Relaxed structures: Ge0.875Sn0.125/Si0.3125Ge0.6875 on Si0.3125Ge0.6875(001)

Each layer is strained to the substrate's lattice, and an alloy is one quasirandom cell.

Bulk Ge0.875Sn0.125, strained in its (001) plane (28 Ge and 4 Sn atoms), relaxed in r2SCAN+rVV10:
32
Lattice="7.8941 0 0 0 7.8941 0 0 0 11.8106" pbc="T T T"
Ge 0.02 0.007 0.739
Ge 0.033 3.947 0.754
Ge 3.931 7.835 0.846
Ge 3.918 4.005 0.863
Ge 1.941 3.96 2.235
Ge 5.955 3.975 2.215
Ge 1.943 7.879 2.242
Ge 5.956 7.861 2.217
Ge 1.892 1.988 3.593
Ge 6.007 1.972 3.614
Ge 1.96 5.9 3.69
Ge 5.939 5.917 3.715
Ge 0.034 1.993 5.112
Sn 3.921 1.986 5.128
Ge 0.02 5.902 5.138
Ge 3.931 5.892 5.15
Ge 0.098 7.892 6.507
Ge 0.023 3.952 6.597
Ge 3.828 7.809 6.619
Ge 3.935 4.012 6.708
Sn 5.946 0.049 8.031
Ge 5.96 3.922 8.047
Ge 1.943 3.979 8.126
Ge 1.926 7.855 8.112
Ge 1.895 1.968 9.507
Ge 6.016 2.068 9.579
Ge 1.949 5.92 9.632
Sn 5.919 5.852 9.719
Ge 0.025 1.992 11.076
Sn 3.938 1.986 11.082
Ge 0.098 5.913 11.179
Ge 3.83 5.909 11.197

A superlattice of the two layers (77 Ge, 14 Si and 5 Sn atoms), relaxed in r2SCAN:
96
Lattice="7.8941 0 0 0 7.8941 0 0 0 34.4233" pbc="T T T"
Ge 3.962 3.919 0.742
Ge 3.958 0.024 0.772
Ge 7.884 3.97 0.751
Ge 7.891 7.864 0.782
Ge 1.97 3.969 2.144
Ge 5.929 3.953 2.209
Ge 1.972 7.868 2.2
Ge 5.93 7.879 2.226
Ge 1.895 2 3.531
Ge 6.007 1.972 3.627
Ge 1.998 5.887 3.643
Ge 5.904 5.911 3.687
Ge 0.053 1.995 5.087
Sn 3.903 1.99 5.105
Ge 0.025 5.895 5.072
Ge 3.928 5.886 5.149
Ge 0.104 7.88 6.469
Ge 0.029 3.959 6.566
Ge 3.822 7.813 6.601
Ge 3.932 4.005 6.696
Sn 5.949 0.049 8.005
Ge 5.964 3.926 8.024
Ge 1.941 3.981 8.107
Ge 1.923 7.852 8.094
Ge 1.894 1.969 9.487
Ge 6.016 2.071 9.559
Ge 1.951 5.917 9.614
Sn 5.914 5.853 9.707
Ge 0.027 1.997 11.054
Sn 3.936 1.993 11.071
Ge 0.103 5.908 11.16
Ge 3.822 5.903 11.193
Ge 0.022 0.01 12.515
Ge 0.044 3.945 12.555
Ge 3.924 7.837 12.646
Ge 3.902 4.005 12.689
Ge 5.965 3.984 14.007
Ge 1.926 7.89 14.038
Ge 5.965 7.859 13.99
Ge 1.924 3.955 14.087
Ge 1.873 1.964 15.447
Ge 6.02 1.967 15.376
Ge 1.932 5.933 15.513
Ge 5.961 5.93 15.5
Sn 3.964 1.968 16.908
Ge 3.947 5.931 16.902
Ge 7.877 1.965 16.953
Ge 7.893 5.932 17.001
Si 7.887 3.937 18.344
Si 0.015 0.013 18.376
Ge 3.956 4.037 18.413
Ge 3.925 7.807 18.435
Ge 1.929 3.954 19.765
Ge 5.967 3.963 19.785
Si 1.935 7.888 19.762
Ge 5.956 7.881 19.782
Ge 1.988 1.943 21.176
Ge 5.903 1.971 21.206
Ge 5.955 5.926 21.22
Ge 1.934 5.952 21.168
Ge 0.004 1.943 22.625
Si 3.939 1.97 22.582
Ge 3.93 5.925 22.578
Ge 0.014 5.953 22.651
Si 0.007 0 24.029
Ge 3.939 0.028 23.991
Ge 0.011 3.948 24.024
Ge 3.935 3.919 23.985
Ge 1.948 0.006 25.429
Ge 5.917 3.968 25.425
Ge 5.945 7.872 25.401
Ge 1.977 3.94 25.452
Si 1.94 1.968 26.816
Ge 5.959 1.964 26.822
Si 1.993 5.925 26.806
Si 5.905 5.93 26.812
Si 3.944 5.931 28.136
Si 0.035 1.97 28.211
Ge 3.916 1.961 28.158
Ge 0.008 5.923 28.191
Ge 3.943 3.974 29.526
Si 0.036 0.025 29.569
Si 0.01 3.919 29.551
Ge 3.916 7.864 29.56
Si 1.956 0 30.948
Ge 5.945 0.009 30.926
Ge 1.958 3.944 30.948
Ge 5.943 3.934 30.93
Ge 1.971 5.948 32.34
Ge 5.929 5.924 32.332
Ge 2 1.942 32.368
Ge 5.899 1.966 32.381
Ge 0.002 1.961 33.79
Si 3.95 1.962 33.777
Ge 3.958 5.928 33.764
Ge 7.888 5.927 33.752
